Relaxed surfaces of CsNaGd2S4 (R-3m)

Miller indices refer to the conventional cell with roughly a = 4.1 Å, c = 43.6 Å. A slab's termination, or an adsorbate's site, needn't be the most stable one. Unless it was free, the lattice is the bulk crystal's, which may come from another functional.

A (0001) slab (4 Cs, 8 Gd, 4 Na and 16 S atoms), relaxed in r2SCAN+rVV10 with the first 8 atoms held:
32
Lattice="7.0233 0 0 0 8.1098 0 0 0 29.2184" pbc="T T F"
S 0 0 12.941
S 3.512 2.027 12.941
S 0 4.055 12.941
S 3.512 6.082 12.941
Cs 2.341 0 15.483
Cs 5.853 2.027 15.483
Cs 2.341 4.055 15.483
Cs 5.853 6.082 15.483
Na 0 0.002 8.378
Na 3.511 2.026 8.378
Na 0 4.057 8.378
Na 3.511 6.081 8.378
S 5.852 2.029 9.908
S 2.341 4.054 9.908
S 5.852 6.084 9.908
S 2.341 8.109 9.908
Gd 4.68 0 11.523
Gd 1.169 2.028 11.523
Gd 4.68 4.055 11.523
Gd 1.169 6.083 11.523
S 4.682 0.001 17.815
S 1.17 2.027 17.815
S 4.682 4.056 17.815
S 1.17 6.082 17.815
Gd 7.021 0 19.441
Gd 3.509 2.027 19.441
Gd 7.021 4.055 19.441
Gd 3.509 6.082 19.441
S 2.338 0.001 20.755
S 5.85 2.026 20.755
S 2.338 4.056 20.755
S 5.85 6.081 20.755

A (01-18) slab (8 Cs, 16 Gd, 8 Na and 32 S atoms), relaxed in r2SCAN+rVV10:
64
Lattice="8.1098 0 0 0 17.3334 0 0 0 26.0214" pbc="T T F"
S 2.029 0.963 8.18
S 6.084 0.963 8.18
Cs 0.001 3.897 8.152
Cs 4.056 3.897 8.152
S 2.028 10.379 8.641
S 6.083 10.379 8.641
S 2.029 14.6 8.65
S 6.084 14.6 8.65
Gd 0.001 16.538 8.598
Gd 4.056 16.538 8.598
Na 0.001 12.444 8.699
Na 4.056 12.444 8.699
S 2.029 6.685 8.844
S 6.084 6.685 8.844
Gd 0.001 8.613 8.941
Gd 4.056 8.613 8.941
S 0 16.455 11.267
S 4.055 16.455 11.267
Gd 2.027 14.542 11.417
Gd 6.082 14.542 11.417
Cs 2.027 1.928 11.455
Cs 6.082 1.928 11.455
Na 2.028 10.59 11.544
Na 6.083 10.59 11.544
Gd 2.027 6.521 11.62
Gd 6.082 6.521 11.62
S 0 8.463 11.593
S 4.055 8.463 11.593
S 0 12.673 11.614
S 4.055 12.673 11.614
S -0.001 4.663 11.782
S 4.054 4.663 11.782
S 2.028 14.568 14.239
S 6.083 14.568 14.239
S 2.028 6.558 14.407
S 6.083 6.558 14.407
S 2.028 10.768 14.429
S 6.083 10.768 14.429
Gd 0.001 12.71 14.402
Gd 4.056 12.71 14.402
Na 0 8.641 14.478
Na 4.055 8.641 14.478
Gd 0 4.689 14.605
Gd 4.055 4.689 14.605
Cs 0 17.303 14.567
Cs 4.055 17.303 14.567
S 2.028 2.776 14.754
S 6.082 2.776 14.754
Gd 2.026 10.617 17.081
Gd 6.081 10.617 17.081
S 4.054 12.546 17.177
S 8.109 12.546 17.177
Na 2.027 6.787 17.322
Na 6.081 6.787 17.322
Gd 2.026 2.693 17.423
Gd 6.081 2.693 17.423
S 4.053 4.631 17.371
S 8.108 4.631 17.371
S 4.054 8.852 17.381
S 8.109 8.852 17.381
S 4.054 0.934 17.842
S 8.109 0.934 17.842
Cs 2.027 15.334 17.87
Cs 6.081 15.334 17.87

A (0 1 -1 11) slab (16 Cs, 32 Gd, 16 Na and 64 S atoms), relaxed in r2SCAN+rVV10:
128
Lattice="8.1098 0 0 0 38.9127 0 0 0 26.9106" pbc="T T F"
Na 2.026 3.415 8.401
Na 4.056 22.87 8.403
S 0.035 5.229 8.572
S 4.017 5.231 8.568
S 2.065 24.686 8.569
S 6.047 24.685 8.573
S 4.075 8.931 8.718
S 8.088 8.927 8.694
S 2.007 28.386 8.718
S 6.104 28.383 8.694
Gd 6.081 7.088 8.809
Gd 0.001 26.543 8.81
Gd 2.026 7.152 8.874
Gd 4.056 26.608 8.874
Cs 2.025 11.782 9.107
Cs 6.084 11.779 9.101
Cs 4.058 31.237 9.106
Cs 8.108 31.235 9.1
S -0.001 14.409 10.227
S 4.054 14.417 10.192
S 2.029 33.873 10.191
S 6.083 33.865 10.226
S -0.001 18.086 10.507
S 4.054 18.103 10.506
S 6.083 37.542 10.506
S 2.028 37.559 10.504
Gd 2.03 16.296 10.561
Gd 6.078 16.295 10.561
Gd 0.004 35.751 10.559
Gd 4.053 35.752 10.56
Na 4.094 0.618 10.931
Na 8.073 0.618 10.93
Na 1.99 20.074 10.932
Na 6.12 20.074 10.932
S 2.028 2.744 11.134
S 4.054 22.2 11.135
S 6.083 2.756 11.237
S 8.109 22.212 11.238
Gd 4.078 4.655 11.262
Gd 8.088 4.656 11.264
Gd 2.004 24.111 11.263
Gd 6.104 24.112 11.265
S 6.082 6.572 11.43
S 0 26.028 11.431
S 2.028 6.563 11.477
S 4.054 26.019 11.478
Cs 4.061 9.33 12.099
Cs 8.105 9.336 12.078
Cs 2.021 28.786 12.098
Cs 6.087 28.792 12.077
S 2.018 11.996 12.836
S 6.093 11.998 12.839
S 4.065 31.452 12.835
S 8.099 31.454 12.838
Gd 4.055 13.838 12.933
Gd 0.001 13.853 12.949
Gd 2.027 33.294 12.932
Gd 6.082 33.309 12.947
S 2.029 15.781 13.159
S 6.082 15.781 13.158
S 0.001 35.237 13.157
S 4.054 35.238 13.157
Na 0 17.86 13.456
Na 4.055 17.864 13.456
Na 2.027 37.321 13.454
Na 6.082 37.316 13.454
S 4.055 0.487 13.752
S 8.109 0.487 13.752
S 2.027 19.943 13.754
S 6.083 19.943 13.753
Gd 2.027 2.415 13.962
Gd 6.082 2.43 13.977
Gd 0 21.886 13.979
Gd 4.056 21.872 13.963
S 0.01 4.272 14.075
S 4.044 4.27 14.071
S 2.038 23.726 14.072
S 6.073 23.728 14.076
Cs 2.033 6.932 14.833
Cs 6.076 6.938 14.812
Cs 0.006 26.395 14.812
Cs 4.05 26.388 14.833
S 8.109 9.705 15.433
S 6.084 29.162 15.433
S 4.055 9.696 15.48
S 2.028 29.153 15.48
Gd 2.049 11.612 15.646
Gd 6.059 11.613 15.648
Gd 0.024 31.07 15.648
Gd 4.033 31.069 15.645
S 4.054 13.512 15.674
S 2.029 32.968 15.673
S 0 13.524 15.777
S 6.083 32.981 15.775
Na 2.064 15.65 15.981
Na 6.044 15.65 15.98
Na 0.038 35.107 15.978
Na 4.018 35.107 15.979
Gd 4.059 38.885 16.35
Gd 8.107 38.885 16.349
S -0.001 17.622 16.406
S 4.054 17.639 16.405
Gd 2.023 19.429 16.351
Gd 6.085 19.429 16.351
S 2.028 37.095 16.403
S 6.083 37.078 16.404
S 2.028 1.859 16.683
S 6.084 1.851 16.718
S 4.054 21.316 16.685
S 8.108 21.308 16.72
Cs 0.003 4.486 17.804
Cs 4.053 4.489 17.81
Cs 2.029 23.946 17.81
Cs 6.079 23.943 17.805
Gd 0.001 9.116 18.037
Gd 6.082 28.573 18.036
Gd 4.056 9.18 18.101
Gd 2.027 28.638 18.101
S 2.05 7.341 18.217
S 6.062 7.337 18.193
S 0.02 26.794 18.193
S 4.033 26.798 18.217
S 1.993 11.039 18.338
S 6.12 11.037 18.342
S 4.09 30.496 18.337
S 8.072 30.494 18.342
Na 0.002 12.853 18.509
Na 6.081 32.311 18.508

A (01-15) slab (16 Cs, 32 Gd, 16 Na and 64 S atoms), relaxed in r2SCAN+rVV10:
128
Lattice="8.1098 0 0 0 31.4331 0 0 0 29.4163" pbc="T T F"
Na 4.056 10.751 8.494
Na 2.026 26.468 8.492
S 2.07 8.972 8.659
S 6.042 8.971 8.658
S 0.04 24.688 8.657
S 4.012 24.688 8.657
Gd 4.056 7.299 9.329
Gd 0.001 7.414 9.302
Gd 2.026 23.015 9.327
Gd 6.081 23.13 9.3
Cs 0.005 2.651 9.374
Cs 4.052 2.661 9.401
Cs 2.03 18.378 9.401
Cs 6.078 18.368 9.375
S 1.998 5.439 9.638
S 6.114 5.438 9.637
S 4.084 21.155 9.636
S 8.078 21.154 9.635
S 4.054 15.502 9.913
S 2.028 31.22 9.913
S 8.109 15.548 9.954
S 6.083 31.266 9.952
Gd 2.005 13.896 10.685
Gd 6.103 13.898 10.691
Gd 4.077 29.613 10.684
Gd 8.089 29.615 10.689
S 4.055 11.979 10.998
S 2.028 27.697 10.996
S 8.108 12.01 11.075
S 6.084 27.728 11.073
Na 1.988 9.89 11.401
Na 6.122 9.89 11.4
Na 4.095 25.607 11.399
Na 8.07 25.607 11.399
S 0 7.784 11.947
S 6.083 23.5 11.945
S 4.055 7.766 11.955
S 2.028 23.483 11.953
Gd 2.023 5.886 12.362
Gd 6.086 5.886 12.361
Gd 4.059 21.603 12.36
Gd 8.107 21.602 12.359
S -0.001 4.09 12.899
S 4.055 4.086 12.869
S 2.028 19.803 12.867
S 6.083 19.806 12.897
Cs 2.025 1.351 12.983
Cs 6.084 1.353 13.019
Cs 4.057 17.067 12.983
Cs 8.108 17.069 13.018
S 2.039 14.259 13.313
S 6.072 14.262 13.322
S 0.011 29.979 13.32
S 4.043 29.976 13.312
Gd 0.001 12.396 13.803
Gd 4.056 12.382 13.798
Gd 2.027 28.099 13.796
Gd 6.082 28.113 13.801
S 2.03 10.586 14.299
S 6.081 10.586 14.298
S 0.001 26.303 14.296
S 4.052 26.303 14.297
Na 0.001 8.515 14.711
Na 4.055 8.509 14.708
Na 2.027 24.226 14.706
Na 6.082 24.232 14.709
S 2.026 6.438 15.12
S 6.085 6.438 15.12
S 4.056 22.155 15.118
S 8.107 22.155 15.118
Gd 0.001 4.642 15.62
Gd 4.055 4.628 15.615
Gd 2.027 20.345 15.613
Gd 6.082 20.359 15.618
S 2.017 2.762 16.096
S 6.094 2.765 16.105
S 4.066 18.479 16.095
S 8.098 18.482 16.103
Cs 2.029 15.672 16.398
Cs 6.08 15.674 16.433
Cs 0.002 31.39 16.433
Cs 4.054 31.388 16.398
S 0 12.938 16.549
S 4.054 12.935 16.519
S 2.028 28.651 16.518
S 6.083 28.655 16.548
Gd 2.031 11.139 17.057
Gd 6.078 11.138 17.056
Gd 0.004 26.854 17.054
Gd 4.052 26.855 17.055
S 4.055 9.241 17.471
S 0 9.258 17.463
S 2.028 24.957 17.469
S 6.083 24.975 17.461
Na 2.067 7.134 18.018
Na 6.042 7.134 18.018
Na 0.04 22.851 18.016
Na 4.015 22.851 18.016
S 4.053 5.013 18.343
S 2.03 20.731 18.341
S 0 5.044 18.42
S 6.082 20.762 18.418
Gd 2.048 3.125 18.727
Gd 6.06 3.128 18.733
Gd 0.022 18.845 18.731
Gd 4.035 18.843 18.726
S 4.054 1.475 19.464
S 8.109 1.521 19.504
S 2.028 17.192 19.463
S 6.083 17.239 19.503
S 2.059 11.587 19.782
S 6.053 11.585 19.78
S 0.03 27.302 19.778
S 4.023 27.303 19.78
Cs 4.06 14.373 20.041
Cs 8.107 14.363 20.015
Cs 2.023 30.09 20.042
Cs 6.085 30.079 20.015
Gd 4.056 9.61 20.116
Gd 0.001 9.725 20.089
Gd 2.027 25.327 20.114
Gd 6.081 25.442 20.087
S 1.987 8.053 20.76
S 6.125 8.052 20.759
S 4.095 23.77 20.758
S 8.067 23.769 20.758
Na 0.001 6.273 20.924
Na 6.081 21.99 20.922
